Relaxed structures: R-3m Ba2NF(0001) on I222 Ag2BaSnS4(010)

4 cells of Ba2NF(0001) on 1 of Ag2BaSnS4(010), with [1-100] along [100]; the film is strained by +1.7% and −0.6% in the plane and −0.5% along its normal. The learned potential PET-MAD placed the film on the substrate, for up to three pairs of terminations. DFT then relaxed up to 6 Å on each side of the interface, with the rest of the substrate held and the rest of the film rigid, and the same atoms of each slab alone.

The interface (14 Ag, 39 Ba, 16 F, 16 N, 28 S and 7 Sn atoms), relaxed in r2SCAN+rVV10:
120
Lattice="6.8451 0 0 0 8.0893 0 0 0 64" pbc="T T F"
S 4.74 2.489 6.566
S 2.104 5.597 6.564
Sn 3.424 4.047 7.819
Ag 6.712 2.587 7.973
Ag 0.138 5.498 7.977
Ba 3.425 8.087 8.097
S 1.956 2.684 9.228
S 4.891 5.408 9.227
S 5.436 1.387 10.224
S 1.408 6.705 10.225
Ba 0 4.046 11.548
Sn 6.844 0.002 11.594
Ag 3.396 1.523 11.575
Ag 3.451 6.562 11.572
S 1.39 1.379 12.981
S 5.455 6.71 12.981
S 4.813 2.666 13.774
S 2.032 5.423 13.774
Ba 3.423 0 15.165
Ag 0 2.521 15.165
Sn 3.423 4.045 15.165
Ag 0 5.568 15.165
S 2.032 2.666 16.556
S 4.813 5.423 16.556
S 5.455 1.379 17.349
S 1.39 6.71 17.349
Sn 0 0 18.74
Ag 3.423 1.523 18.74
Ba 0 4.045 18.74
Ag 3.423 6.566 18.74
S 1.39 1.379 20.131
S 5.455 6.71 20.131
S 4.813 2.666 20.924
S 2.032 5.423 20.924
Ba 3.423 0 22.315
Ag 0 2.521 22.315
Sn 3.423 4.045 22.315
Ag 0 5.568 22.315
S 2.032 2.666 23.706
S 4.813 5.423 23.706
S 5.455 1.379 24.499
S 1.39 6.71 24.499
Ag 3.437 1.495 25.897
Ba 6.842 4.044 25.863
Ag 3.407 6.592 25.903
Sn 6.84 8.084 25.895
S 1.407 1.368 27.275
S 5.438 6.714 27.282
S 4.822 2.591 28.123
S 2.021 5.474 28.11
Ag 0.064 2.558 29.348
Sn 3.426 4.039 29.438
Ag 6.808 5.511 29.392
Ba 3.393 8.077 29.672
S 1.928 2.789 30.873
S 4.889 5.357 30.863
F 4.86 0.858 31.61
F 1.866 7.255 31.596
Ba 6.072 3.034 33.236
Ba 6.242 7.215 33.226
Ba 2.677 5.164 33.302
Ba 2.783 1.006 33.415
N 0.384 1.039 34.786
N 3.938 3.093 34.803
N 0.488 5.081 34.785
N 3.858 7.107 34.862
Ba 5.039 1.058 36.333
Ba 1.58 3.097 36.257
Ba 5.033 5.112 36.254
Ba 1.587 7.097 36.333
F 2.721 1.047 38.072
F 6.143 3.069 38.072
F 2.721 5.091 38.072
F 6.143 7.114 38.072
Ba 0.438 1.046 39.846
Ba 3.86 3.068 39.846
Ba 0.438 5.091 39.846
Ba 3.86 7.113 39.846
N 5.004 1.045 41.34
N 1.581 3.068 41.34
N 5.004 5.09 41.34
N 1.581 7.112 41.34
Ba 2.723 1.047 42.837
Ba 6.145 3.069 42.837
Ba 2.723 5.091 42.837
Ba 6.145 7.114 42.837
F 0.439 1.047 44.611
F 3.862 3.069 44.611
F 0.439 5.091 44.611
F 3.862 7.114 44.611
Ba 5.001 1.046 46.385
Ba 1.579 3.068 46.385
Ba 5.001 5.091 46.385
Ba 1.579 7.113 46.385
N 2.722 1.045 47.88
N 6.145 3.068 47.88
N 2.722 5.09 47.88
N 6.145 7.112 47.88
Ba 0.441 1.047 49.377
Ba 3.864 3.069 49.377
Ba 0.441 5.091 49.377
Ba 3.864 7.114 49.377
F 5.002 1.047 51.15
F 1.58 3.069 51.15
F 5.002 5.091 51.15
F 1.58 7.114 51.15
Ba 2.737 1.049 53.003
Ba 6.101 3.076 53.047
Ba 2.737 5.094 53.003
Ba 6.101 7.12 53.047
N 3.837 3.062 54.371
N 3.837 7.107 54.371
N 0.435 1.052 54.62
N 0.435 5.096 54.62
Ba 1.542 3.07 55.994
Ba 1.542 7.115 55.994
Ba 5.077 1.05 56.101
Ba 5.077 5.095 56.101
F 6.123 3.07 57.343
F 6.123 7.115 57.343

The strained slab of R-3m Ba2NF(0001) alone (32 Ba, 16 F and 16 N atoms), relaxed in r2SCAN+rVV10:
64
Lattice="6.8451 0 0 0 8.0893 0 0 0 40.32" pbc="T T F"
F 5.045 1.11 7.515
F 1.622 7.034 7.515
Ba 2.775 0.917 8.759
Ba 6.197 7.226 8.759
Ba 6.094 3.017 8.912
Ba 2.671 5.126 8.912
N 0.371 1.071 10.304
N 3.795 7.073 10.304
N 3.999 3.054 10.441
N 0.577 5.089 10.442
Ba 1.619 3.042 11.838
Ba 5.042 5.103 11.838
Ba 5.001 1.03 11.863
Ba 1.579 7.115 11.863
F 2.743 1.035 13.639
F 6.165 3.057 13.639
F 2.743 5.08 13.639
F 6.165 7.102 13.639
Ba 0.46 1.034 15.413
Ba 3.882 3.056 15.413
Ba 0.46 5.079 15.413
Ba 3.882 7.101 15.413
N 5.026 1.033 16.908
N 1.603 3.056 16.908
N 5.026 5.078 16.908
N 1.603 7.1 16.908
Ba 2.745 1.035 18.405
Ba 6.167 3.057 18.405
Ba 2.745 5.079 18.405
Ba 6.167 7.102 18.405
F 0.461 1.035 20.178
F 3.884 3.057 20.178
F 0.461 5.08 20.178
F 3.884 7.102 20.178
Ba 5.023 1.034 21.953
Ba 1.601 3.056 21.953
Ba 5.023 5.079 21.953
Ba 1.601 7.101 21.953
N 2.744 1.033 23.447
N 6.167 3.056 23.447
N 2.744 5.078 23.447
N 6.167 7.1 23.447
Ba 0.463 1.035 24.944
Ba 3.885 3.057 24.944
Ba 0.463 5.079 24.944
Ba 3.885 7.102 24.944
F 5.024 1.035 26.718
F 1.602 3.057 26.718
F 5.024 5.08 26.718
F 1.602 7.102 26.718
Ba 2.759 1.037 28.57
Ba 6.123 3.064 28.615
Ba 2.759 5.082 28.57
Ba 6.123 7.108 28.615
N 3.859 3.05 29.939
N 3.859 7.095 29.939
N 0.456 1.04 30.188
N 0.456 5.084 30.188
Ba 1.564 3.058 31.561
Ba 1.564 7.103 31.561
Ba 5.099 1.038 31.669
Ba 5.099 5.083 31.669
F 6.145 3.058 32.911
F 6.145 7.103 32.911
